Relaxed structures from a DFT study of P on N's site at the threading edge (a-type) dislocation in GaN (P63mc)

They can include metastable forms and reference structures, such as a clean host or a free molecule. Learned potentials proposed many of the starting structures, and made any amorphous part.

The defect in the dipole's cell (Ga340N339P, charge -1, net moment 1 μB), relaxed in r2SCAN:
680
Lattice="27.1054 0 -0.0001 1.511 27.6512 -0.0001 0 0 10.3674" pbc="T T T"
Ga 19.518 1.536 0
Ga 16.188 1.603 0
Ga 22.853 1.587 0.001
Ga 12.811 1.778 0.002
Ga 26.245 1.751 0.003
Ga 2.554 1.939 0.003
Ga 9.419 1.955 0.003
Ga 5.992 2.129 0
Ga 17.882 4.283 0.002
Ga 21.158 4.269 0.002
Ga 24.459 4.344 0
Ga 14.593 4.381 0
Ga 4.119 4.736 0.005
Ga 7.864 4.757 0.006
Ga 19.522 7.007 0.004
Ga 22.716 7.028 0.003
Ga 16.336 7.071 0.004
Ga 25.906 7.137 0.001
Ga 13.169 7.207 0.001
Ga 1.944 7.345 0.001
Ga 10.043 7.402 0.002
Ga 17.976 9.806 0.009
Ga 21.074 9.771 0.008
Ga 24.164 9.843 0.007
Ga 14.914 9.942 0.008
Ga 27.196 10.033 0.006
Ga 11.898 10.129 0.007
Ga 3.013 10.368 0.001
Ga 8.97 10.413 0.002
Ga 19.523 12.549 0.012
Ga 22.582 12.564 0.007
Ga 16.5 12.695 0.009
Ga 25.597 12.747 0.004
Ga 13.505 12.895 0.008
Ga 1.448 13.048 0.002
Ga 10.53 13.12 0.006
Ga 4.455 13.259 0.004
Ga 7.517 13.281 0.005
Ga 21.048 15.268 0.001
Ga 18.06 15.435 0.004
Ga 24.048 15.44 0.001
Ga 15.08 15.666 0.01
Ga 26.997 15.756 -0.001
Ga 12.081 15.859 0.008
Ga 2.906 15.966 0.004
Ga 5.975 16.049 0.006
Ga 9.049 16.01 0.008
Ga 16.73 18.423 0.008
Ga 25.381 18.465 0.001
Ga 13.693 18.603 0.006
Ga 1.303 18.677 0.004
Ga 10.62 18.744 0.007
Ga 4.394 18.792 0.006
Ga 7.512 18.813 0.007
Ga 2.701 21.495 0.003
Ga 9.108 21.546 0.004
Ga 12.304 21.455 0.001
Ga 5.906 21.562 0.004
Ga 21.018 23.639 0.008
Ga 24.572 23.916 0.003
Ga 27.972 24.111 0.001
Ga 10.791 24.238 0.001
Ga 4.208 24.252 0.002
Ga 7.504 24.294 0.002
Ga 15.917 26.68 0.002
Ga 26.145 26.663 0.003
Ga 2.448 26.849 0.003
Ga 12.537 26.851 0.002
Ga 5.834 27.003 0.002
Ga 9.168 27.002 0.001
Ga 19.672 18.119 0.124
P 20.738 20.194 0.124
N 24.17 9.847 1.95
N 27.211 10.041 1.948
N 3.035 10.368 1.929
N 8.943 10.415 1.931
N 5.988 10.646 1.906
N 19.525 12.552 1.948
N 22.576 12.569 1.941
N 16.499 12.691 1.949
N 25.586 12.76 1.942
N 1.439 13.057 1.94
N 10.533 13.13 1.945
N 4.44 13.286 1.934
N 7.528 13.309 1.936
N 21.038 15.271 1.922
N 18.037 15.404 1.934
N 24.031 15.457 1.93
N 26.983 15.773 1.94
N 12.083 15.875 1.949
N 2.893 15.983 1.942
N 9.057 16.027 1.946
N 5.974 16.063 1.945
N 22.483 18.085 1.859
N 16.669 18.424 1.94
N 25.376 18.489 1.937
N 13.664 18.622 1.947
N 1.302 18.692 1.944
N 4.394 18.8 1.949
N 10.612 18.757 1.95
N 23.486 21.148 1.89
N 15.434 21.315 1.928
N 26.626 21.347 1.941
N 12.279 21.459 1.95
N 19.518 1.516 1.966
N 16.189 1.579 1.967
N 22.852 1.561 1.967
N 26.249 1.724 1.967
N 12.809 1.752 1.967
N 2.56 1.916 1.97
N 9.414 1.935 1.97
N 5.991 2.097 1.977
N 17.881 4.269 1.964
N 21.16 4.253 1.964
N 24.466 4.325 1.965
N 14.586 4.367 1.965
N 0.727 4.491 1.967
N 11.239 4.538 1.968
N 4.166 4.708 1.976
N 7.814 4.731 1.977
N 19.523 7.001 1.96
N 22.73 7.021 1.959
N 16.324 7.067 1.961
N 25.951 7.134 1.959
N 13.121 7.207 1.961
N 2.091 7.353 1.957
N 9.892 7.412 1.959
N 5.211 7.793 1.957
N 6.78 7.805 1.958
N 17.977 9.808 1.954
N 21.077 9.771 1.952
N 14.905 9.945 1.954
N 11.878 10.14 1.952
N 13.508 12.909 1.952
N 15.076 15.677 1.954
N 7.51 18.82 1.95
N 18.583 21.099 1.97
N 2.711 21.492 1.952
N 9.101 21.546 1.954
N 5.909 21.559 1.954
N 21.02 23.606 1.983
N 17.469 23.882 1.957
N 24.582 23.887 1.966
N 14.1 24.077 1.958
N 27.982 24.09 1.96
N 4.211 24.235 1.961
N 10.788 24.226 1.961
N 7.504 24.281 1.962
N 19.341 26.441 1.969
N 22.711 26.438 1.971
N 15.919 26.643 1.965
N 26.147 26.632 1.966
N 2.451 26.822 1.965
N 12.536 26.829 1.964
N 5.832 26.98 1.968
N 9.171 26.982 1.968
N 19.551 18.076 2.056
Ga 21.187 0.647 2.592
Ga 17.847 0.652 2.591
Ga 14.463 0.828 2.594
Ga 24.583 0.815 2.595
Ga 0.888 1.004 2.596
Ga 11.075 1.013 2.596
Ga 4.306 1.179 2.594
Ga 7.674 1.183 2.594
Ga 16.217 3.428 2.595
Ga 19.518 3.364 2.595
Ga 22.825 3.408 2.595
Ga 12.878 3.59 2.596
Ga 26.181 3.56 2.596
Ga 2.48 3.753 2.601
Ga 9.495 3.775 2.6
Ga 5.992 3.973 2.601
Ga 17.909 6.112 2.598
Ga 21.132 6.096 2.597
Ga 14.687 6.211 2.597
Ga 24.369 6.166 2.596
Ga 0.525 6.326 2.596
Ga 11.449 6.377 2.596
Ga 3.816 6.53 2.597
Ga 8.175 6.555 2.599
Ga 19.52 8.841 2.601
Ga 16.403 8.909 2.602
Ga 22.648 8.86 2.6
Ga 25.756 8.971 2.601
Ga 13.324 9.051 2.602
Ga 1.701 9.179 2.602
Ga 10.292 9.244 2.603
Ga 4.611 9.549 2.596
Ga 7.378 9.567 2.596
Ga 17.979 11.642 2.603
Ga 21.058 11.603 2.6
Ga 24.133 11.681 2.598
Ga 14.943 11.789 2.602
Ga 27.155 11.885 2.597
Ga 11.946 11.992 2.6
Ga 3.009 12.191 2.597
Ga 8.974 12.236 2.599
Ga 5.989 12.402 2.598
Ga 19.509 14.373 2.603
Ga 22.581 14.389 2.593
Ga 16.491 14.524 2.602
Ga 25.589 14.597 2.593
Ga 13.52 14.759 2.6
Ga 1.443 14.891 2.595
Ga 10.528 14.963 2.599
Ga 4.45 15.092 2.599
Ga 7.508 15.113 2.6
Ga 21.051 17.063 2.59
Ga 18.011 17.209 2.618
Ga 24.017 17.285 2.598
Ga 15.108 17.529 2.602
Ga 26.948 17.613 2.594
Ga 12.102 17.714 2.597
Ga 2.872 17.807 2.597
Ga 5.957 17.885 2.598
Ga 9.048 17.851 2.598
Ga 22.227 19.874 2.577
Ga 16.909 20.254 2.568
Ga 25.125 20.313 2.605
Ga 1.153 20.518 2.59
Ga 13.814 20.457 2.586
Ga 4.326 20.627 2.593
Ga 7.502 20.649 2.594
Ga 10.669 20.589 2.592
Ga 19.12 22.89 2.584
Ga 22.928 22.886 2.59
Ga 15.721 23.123 2.582
Ga 26.347 23.153 2.587
Ga 2.58 23.316 2.59
Ga 12.407 23.287 2.588
Ga 5.868 23.39 2.592
Ga 9.133 23.379 2.592
Ga 21.025 25.505 2.587
Ga 17.58 25.712 2.587
Ga 24.477 25.713 2.592
Ga 14.185 25.906 2.59
Ga 27.895 25.915 2.593
Ga 4.172 26.071 2.593
Ga 7.502 26.121 2.592
Ga 10.824 26.064 2.592
Ga 19.849 19.874 2.819
N 22.472 19.773 4.408
N 24.345 6.171 4.549
N 0.446 6.318 4.545
N 11.532 6.364 4.546
N 3.562 6.489 4.526
N 8.438 6.512 4.527
N 19.516 8.832 4.546
N 16.404 8.897 4.546
N 22.642 8.852 4.544
N 13.339 9.032 4.544
N 25.741 8.957 4.541
N 1.666 9.156 4.536
N 10.332 9.22 4.539
N 4.54 9.533 4.507
N 7.454 9.551 4.508
N 17.968 11.621 4.543
N 21.056 11.585 4.539
N 24.142 11.659 4.537
N 14.928 11.762 4.543
N 27.169 11.86 4.536
N 11.939 11.969 4.543
N 3.009 12.182 4.528
N 8.979 12.227 4.53
N 5.992 12.364 4.517
N 19.496 14.345 4.538
N 22.591 14.356 4.526
N 16.462 14.486 4.541
N 25.618 14.559 4.529
N 13.502 14.734 4.544
N 1.459 14.874 4.533
N 10.516 14.947 4.539
N 4.461 15.071 4.532
N 7.501 15.093 4.534
N 21.052 17.015 4.5
N 17.957 17.151 4.531
N 24.054 17.219 4.518
N 15.092 17.505 4.545
N 26.964 17.594 4.532
N 12.087 17.697 4.543
N 2.883 17.793 4.538
N 9.038 17.838 4.542
N 5.957 17.874 4.54
N 16.81 20.257 4.507
N 25.199 20.33 4.544
N 1.184 20.519 4.542
N 13.774 20.451 4.542
N 4.334 20.629 4.545
N 7.499 20.65 4.547
N 10.653 20.586 4.546
N 19.111 22.954 4.544
N 17.843 0.681 4.56
N 21.191 0.676 4.56
N 14.459 0.863 4.557
N 24.585 0.851 4.558
N 0.889 1.039 4.56
N 11.074 1.042 4.559
N 4.312 1.216 4.564
N 7.669 1.216 4.564
N 16.217 3.446 4.556
N 19.517 3.381 4.556
N 22.823 3.429 4.556
N 12.885 3.608 4.556
N 26.174 3.582 4.556
N 2.468 3.77 4.564
N 9.508 3.788 4.564
N 5.993 4.034 4.577
N 17.912 6.116 4.551
N 21.126 6.101 4.551
N 14.71 6.21 4.55
N 22.913 22.944 4.559
N 15.715 23.151 4.553
N 26.35 23.193 4.554
N 2.583 23.34 4.554
N 12.4 23.306 4.553
N 5.869 23.406 4.553
N 9.13 23.393 4.553
N 21.023 25.539 4.567
N 17.574 25.764 4.553
N 24.479 25.756 4.558
N 14.18 25.941 4.554
N 27.899 25.957 4.556
N 4.177 26.104 4.558
N 7.501 26.145 4.557
N 10.817 26.092 4.557
N 19.629 19.809 4.742
Ga 4.885 7.711 5.092
Ga 7.11 7.728 5.093
Ga 19.549 17.971 5.132
Ga 18.429 21.18 5.105
Ga 19.518 1.535 5.184
Ga 16.188 1.602 5.184
Ga 22.853 1.586 5.184
Ga 12.812 1.775 5.185
Ga 26.245 1.751 5.186
Ga 2.554 1.94 5.187
Ga 9.419 1.956 5.186
Ga 5.992 2.13 5.184
Ga 17.882 4.281 5.185
Ga 21.158 4.267 5.185
Ga 24.458 4.343 5.184
Ga 14.593 4.379 5.184
Ga 0.706 4.505 5.182
Ga 11.26 4.547 5.182
Ga 4.119 4.736 5.189
Ga 7.863 4.757 5.189
Ga 19.522 7.005 5.188
Ga 22.716 7.026 5.187
Ga 16.336 7.068 5.187
Ga 25.906 7.136 5.184
Ga 13.167 7.204 5.185
Ga 1.944 7.345 5.184
Ga 10.042 7.401 5.186
Ga 17.975 9.8 5.193
Ga 21.073 9.767 5.192
Ga 24.164 9.841 5.191
Ga 14.909 9.932 5.193
Ga 27.196 10.031 5.189
Ga 11.896 10.126 5.191
Ga 3.012 10.368 5.184
Ga 8.969 10.412 5.186
Ga 5.99 10.57 5.174
Ga 19.521 12.541 5.194
Ga 22.581 12.558 5.191
Ga 16.486 12.671 5.197
Ga 25.598 12.744 5.187
Ga 13.5 12.89 5.191
Ga 1.446 13.048 5.185
Ga 10.526 13.118 5.19
Ga 4.454 13.259 5.187
Ga 7.515 13.28 5.189
Ga 21.046 15.26 5.195
Ga 18.017 15.373 5.217
Ga 24.045 15.434 5.183
Ga 15.067 15.658 5.188
Ga 26.989 15.759 5.181
Ga 12.072 15.858 5.191
Ga 2.903 15.966 5.188
Ga 5.972 16.049 5.19
Ga 9.045 16.009 5.191
Ga 22.468 18.108 5.17
Ga 16.68 18.418 5.19
Ga 25.356 18.481 5.16
Ga 13.661 18.606 5.19
Ga 1.298 18.681 5.185
Ga 10.605 18.746 5.191
Ga 4.391 18.792 5.189
Ga 7.505 18.813 5.191
Ga 23.443 21.111 5.165
Ga 15.394 21.316 5.191
Ga 26.647 21.36 5.187
Ga 2.715 21.498 5.186
Ga 9.095 21.549 5.189
Ga 12.264 21.461 5.188
Ga 5.907 21.563 5.188
Ga 21.03 23.638 5.188
Ga 17.47 23.928 5.182
Ga 24.573 23.91 5.18
Ga 14.1 24.102 5.182
Ga 27.977 24.119 5.185
Ga 10.786 24.243 5.185
Ga 4.21 24.256 5.186
Ga 7.502 24.296 5.186
Ga 19.34 26.469 5.181
Ga 22.715 26.464 5.182
Ga 15.919 26.675 5.184
Ga 26.145 26.663 5.186
Ga 2.45 26.853 5.187
Ga 12.536 26.854 5.186
Ga 5.835 27.005 5.186
Ga 9.167 27.005 5.185
Ga 20.016 19.997 6.826
N 19.518 1.517 7.149
N 12.807 1.754 7.15
N 17.881 4.27 7.148
N 21.161 4.254 7.147
N 24.466 4.326 7.148
N 14.586 4.368 7.149
N 19.523 7.002 7.144
N 22.73 7.022 7.143
N 16.324 7.069 7.145
N 25.951 7.134 7.143
N 13.122 7.209 7.146
N 2.091 7.353 7.141
N 9.892 7.413 7.143
N 5.211 7.793 7.141
N 6.78 7.805 7.141
N 17.978 9.811 7.138
N 21.077 9.773 7.136
N 24.17 9.848 7.134
N 14.907 9.949 7.14
N 27.212 10.04 7.131
N 11.879 10.141 7.136
N 3.036 10.368 7.113
N 8.943 10.415 7.114
N 5.989 10.646 7.09
N 19.527 12.558 7.13
N 22.576 12.573 7.126
N 16.504 12.702 7.138
N 25.588 12.758 7.126
N 13.51 12.911 7.136
N 1.44 13.056 7.124
N 10.534 13.131 7.129
N 4.441 13.286 7.118
N 7.529 13.309 7.12
N 21.043 15.29 7.116
N 18.047 15.439 7.149
N 24.036 15.45 7.114
N 15.081 15.683 7.133
N 26.986 15.771 7.123
N 12.085 15.876 7.133
N 2.896 15.983 7.126
N 9.059 16.027 7.13
N 5.975 16.063 7.129
N 19.591 18.089 7.055
N 22.496 18.11 7.097
N 16.691 18.445 7.134
N 25.391 18.487 7.105
N 13.673 18.621 7.133
N 1.309 18.693 7.127
N 4.397 18.8 7.132
N 7.513 18.82 7.134
N 10.616 18.757 7.135
N 18.528 21.184 7.071
N 23.517 21.158 7.117
N 15.447 21.308 7.143
N 26.647 21.355 7.136
N 2.718 21.493 7.137
N 9.104 21.545 7.14
N 12.283 21.458 7.14
N 5.912 21.559 7.14
N 17.462 23.904 7.142
N 24.591 23.896 7.145
N 14.099 24.079 7.141
N 27.985 24.094 7.145
N 4.213 24.236 7.146
N 10.789 24.225 7.145
N 7.505 24.282 7.146
N 15.916 26.649 7.147
N 26.149 26.635 7.15
N 2.452 26.824 7.149
N 12.535 26.83 7.148
N 16.189 1.581 7.151
N 22.852 1.562 7.151
N 26.25 1.725 7.15
N 2.56 1.916 7.154
N 9.413 1.936 7.154
N 5.991 2.097 7.16
N 0.727 4.492 7.151
N 11.238 4.539 7.152
N 4.166 4.708 7.16
N 7.814 4.731 7.161
N 21.025 23.605 7.164
N 19.342 26.445 7.154
N 22.713 26.439 7.154
N 5.833 26.98 7.152
N 9.171 26.982 7.152
Ga 24.036 17.281 7.747
Ga 22.147 19.94 7.654
Ga 21.188 0.648 7.776
Ga 17.848 0.654 7.775
Ga 14.461 0.832 7.778
Ga 24.584 0.817 7.778
Ga 0.889 1.005 7.78
Ga 11.075 1.014 7.78
Ga 4.307 1.18 7.778
Ga 7.674 1.183 7.778
Ga 16.217 3.429 7.779
Ga 19.518 3.365 7.779
Ga 22.825 3.409 7.779
Ga 12.878 3.592 7.78
Ga 26.181 3.561 7.78
Ga 2.48 3.753 7.784
Ga 9.495 3.776 7.784
Ga 5.992 3.973 7.785
Ga 17.909 6.114 7.781
Ga 21.132 6.097 7.781
Ga 14.687 6.212 7.781
Ga 24.369 6.167 7.78
Ga 0.525 6.327 7.779
Ga 11.449 6.378 7.78
Ga 3.817 6.53 7.781
Ga 8.175 6.555 7.783
Ga 19.52 8.843 7.785
Ga 16.404 8.912 7.786
Ga 22.648 8.861 7.784
Ga 25.755 8.972 7.784
Ga 13.325 9.053 7.786
Ga 1.701 9.178 7.785
Ga 10.293 9.245 7.787
Ga 4.611 9.549 7.779
Ga 7.378 9.567 7.779
Ga 17.982 11.648 7.787
Ga 21.058 11.606 7.784
Ga 24.133 11.683 7.782
Ga 14.947 11.796 7.787
Ga 27.156 11.884 7.78
Ga 11.949 11.994 7.783
Ga 3.01 12.19 7.78
Ga 8.975 12.236 7.782
Ga 5.99 12.402 7.781
Ga 19.517 14.382 7.785
Ga 22.58 14.397 7.777
Ga 16.501 14.544 7.79
Ga 25.594 14.594 7.775
Ga 13.526 14.764 7.782
Ga 1.445 14.89 7.777
Ga 10.53 14.964 7.782
Ga 4.452 15.091 7.782
Ga 7.51 15.113 7.783
Ga 21.032 17.106 7.762
Ga 18.087 17.288 7.795
Ga 15.131 17.534 7.777
Ga 26.956 17.613 7.769
Ga 12.11 17.715 7.781
Ga 2.877 17.806 7.779
Ga 5.96 17.884 7.781
Ga 9.051 17.851 7.782
Ga 16.977 20.27 7.771
Ga 25.145 20.306 7.751
Ga 1.164 20.517 7.775
Ga 13.826 20.454 7.776
Ga 4.33 20.627 7.778
Ga 7.505 20.649 7.779
Ga 10.673 20.588 7.779
Ga 19.109 22.9 7.764
Ga 22.945 22.904 7.765
Ga 15.724 23.129 7.762
Ga 26.35 23.158 7.77
Ga 2.582 23.318 7.774
Ga 12.409 23.287 7.772
Ga 5.87 23.39 7.776
Ga 9.134 23.379 7.776
Ga 21.026 25.505 7.772
Ga 17.576 25.724 7.774
Ga 24.48 25.718 7.773
Ga 14.185 25.908 7.775
Ga 27.896 25.917 7.777
Ga 4.173 26.072 7.777
Ga 7.502 26.121 7.777
Ga 10.824 26.064 7.776
N 22.2 19.861 9.62
N 17.844 0.684 9.744
N 21.192 0.679 9.744
N 14.457 0.867 9.74
N 24.585 0.851 9.742
N 0.889 1.037 9.744
N 11.074 1.041 9.743
N 4.312 1.214 9.748
N 7.669 1.215 9.748
N 16.217 3.448 9.74
N 19.517 3.383 9.74
N 22.824 3.43 9.74
N 12.884 3.61 9.74
N 26.174 3.582 9.74
N 2.468 3.769 9.748
N 9.508 3.788 9.748
N 17.912 6.119 9.735
N 21.126 6.103 9.734
N 14.711 6.213 9.734
N 24.345 6.172 9.733
N 0.446 6.319 9.729
N 11.533 6.367 9.73
N 3.562 6.489 9.71
N 8.438 6.512 9.711
N 19.516 8.836 9.729
N 16.405 8.901 9.73
N 22.642 8.854 9.727
N 13.343 9.038 9.728
N 25.741 8.959 9.724
N 1.665 9.157 9.72
N 10.334 9.222 9.723
N 4.541 9.533 9.691
N 7.455 9.552 9.692
N 17.972 11.63 9.727
N 21.057 11.59 9.724
N 24.142 11.663 9.72
N 14.941 11.778 9.728
N 27.168 11.863 9.72
N 11.945 11.973 9.727
N 3.01 12.182 9.711
N 8.981 12.229 9.714
N 5.993 12.364 9.701
N 19.506 14.352 9.716
N 22.597 14.366 9.709
N 16.495 14.528 9.727
N 25.618 14.568 9.713
N 13.517 14.741 9.727
N 1.462 14.873 9.716
N 10.523 14.95 9.723
N 4.464 15.072 9.716
N 7.505 15.095 9.718
N 21.04 17.036 9.687
N 24.074 17.242 9.678
N 18.115 17.274 9.736
N 15.142 17.515 9.724
N 26.97 17.593 9.714
N 12.111 17.701 9.727
N 2.886 17.793 9.721
N 9.049 17.839 9.726
N 5.961 17.875 9.724
N 17.032 20.274 9.73
N 25.123 20.295 9.707
N 13.847 20.448 9.73
N 1.155 20.514 9.729
N 4.327 20.629 9.731
N 10.679 20.586 9.732
N 7.505 20.65 9.732
N 22.913 22.945 9.735
N 19.105 23.018 9.729
N 15.73 23.152 9.731
N 26.338 23.18 9.738
N 2.579 23.337 9.737
N 12.41 23.301 9.736
N 5.869 23.405 9.737
N 9.134 23.391 9.737
N 17.569 25.779 9.739
N 24.479 25.757 9.741
N 14.183 25.937 9.739
N 27.895 25.95 9.741
N 4.176 26.101 9.742
N 7.502 26.143 9.741
N 10.819 26.088 9.741
N 5.993 4.034 9.761
N 21.029 25.544 9.75
Ga 4.885 7.711 10.275
Ga 7.111 7.729 10.277
Ga 22.503 18.049 10.328
Ga 23.464 21.141 10.333
Ga 18.683 21.196 10.346
Ga 0.706 4.505 10.366
Ga 11.26 4.549 10.366
Ga 5.991 10.57 10.357
Ga 15.497 21.308 10.352
Ga 26.606 21.342 10.364
Ga 17.465 23.94 10.359
Ga 14.109 24.094 10.366
Ga 19.341 26.471 10.364
Ga 22.714 26.467 10.365
